Relaxed crystal structures

Li2MgZnSb2 (P-4m2), relaxed in r2SCAN:
{"group": "P-4m2", "cell": {"a": 4.59, "c": 6.502}, "sites": [["Li", "1a", 0, 0, 0], ["Li", "1c", 0.5, 0.5, 0.5], ["Mg", "1b", 0.5, 0.5, 0], ["Zn", "1d", 0, 0, 0.5], ["Sb", "2g", 0, 0.5, 0.2601]]}

Na2SrCdSb2 (Pmc21), relaxed in r2SCAN:
{"group": "Pmc2_1", "cell": {"a": 4.834, "b": 8.921, "c": 8.094}, "sites": [["Na", "2b", 0.5, 0.0631, 0.98], ["Na", "2b", 0.5, 0.3017, 0.3622], ["Sr", "2a", 0, 0.4233, 0.0264], ["Cd", "2a", 0, 0.1726, 0.6354], ["Sb", "2a", 0, 0.1241, 0.2738], ["Sb", "2b", 0.5, 0.36, 0.7411]]}

Na2SrCdSb2 (Pmc21), relaxed in r2SCAN:
{"group": "Pmc2_1", "cell": {"a": 4.788, "b": 9.142, "c": 8.11}, "sites": [["Sr", "2b", 0.5, 0.0582, 0.99], ["Na", "2b", 0.5, 0.3331, 0.3594], ["Na", "2a", 0, 0.4214, 0.0342], ["Cd", "2a", 0, 0.1882, 0.6472], ["Sb", "2a", 0, 0.1249, 0.2761], ["Sb", "2b", 0.5, 0.3452, 0.743]]}

Na2SrCdAs2 (Pmc21), relaxed in r2SCAN:
{"group": "Pmc2_1", "cell": {"a": 4.513, "b": 8.681, "c": 7.667}, "sites": [["Sr", "2b", 0.5, 0.0638, 0.99], ["Na", "2b", 0.5, 0.3335, 0.3618], ["Na", "2a", 0, 0.4197, 0.035], ["Cd", "2a", 0, 0.194, 0.6473], ["As", "2a", 0, 0.1217, 0.2798], ["As", "2b", 0.5, 0.3471, 0.745]]}

Li2BaCdAs2 (Pmc21), relaxed in r2SCAN:
{"group": "Pmc2_1", "cell": {"a": 4.512, "b": 7.377, "c": 8.456}, "sites": [["Ba", "2b", 0.5, 0.1613, 0.99], ["Li", "2b", 0.5, 0.3067, 0.3777], ["Li", "2a", 0, 0.4474, 0.2387], ["Cd", "2a", 0, 0.1983, 0.6203], ["As", "2a", 0, 0.1116, 0.3012], ["As", "2b", 0.5, 0.4114, 0.6673]]}

Li2SrCdAs2 (Pmc21), relaxed in r2SCAN:
{"group": "Pmc2_1", "cell": {"a": 4.436, "b": 7.313, "c": 8.175}, "sites": [["Sr", "2b", 0.5, 0.1643, 0.99], ["Li", "2b", 0.5, 0.2992, 0.3802], ["Li", "2a", 0, 0.4426, 0.2453], ["Cd", "2a", 0, 0.2044, 0.6211], ["As", "2a", 0, 0.1048, 0.298], ["As", "2b", 0.5, 0.4176, 0.675]]}

Li2RaZnAs2 (P3m1), relaxed in r2SCAN:
{"group": "P3m1", "cell": {"a": 4.411, "c": 7.848}, "sites": [["Ra", "1a", 0, 0, 0], ["Li", "1a", 0, 0, 0.4607], ["Li", "1c", "2/3", "1/3", 0.3682], ["Zn", "1b", "1/3", "2/3", 0.6162], ["As", "1b", "1/3", "2/3", 0.2952], ["As", "1c", "2/3", "1/3", 0.7143]]}

Li2BaCdAs2 (P2/m), relaxed in r2SCAN:
{"group": "P2/m", "cell": {"a": 7.906, "b": 4.494, "c": 7.724, "beta": 91.03}, "sites": [["Ba", "1a", 0, 0, 0], ["Ba", "1e", 0.5, 0.5, 0], ["Li", "1c", 0, 0, 0.5], ["Li", "1h", 0.5, 0.5, 0.5], ["Li", "2n", 0.8273, 0.5, 0.6319], ["Cd", "2m", 0.33, 0, 0.6418], ["As", "2m", 0.3335, 0, 0.278], ["As", "2n", 0.8453, 0.5, 0.273]]}

Na2CaCdSb2 (Pmc21), relaxed in r2SCAN:
{"group": "Pmc2_1", "cell": {"a": 4.676, "b": 9.142, "c": 7.849}, "sites": [["Ca", "2b", 0.5, 0.0587, 0.99], ["Na", "2b", 0.5, 0.3292, 0.3638], ["Na", "2a", 0, 0.4196, 0.0441], ["Cd", "2a", 0, 0.1881, 0.6506], ["Sb", "2a", 0, 0.1184, 0.2761], ["Sb", "2b", 0.5, 0.3441, 0.7608]]}
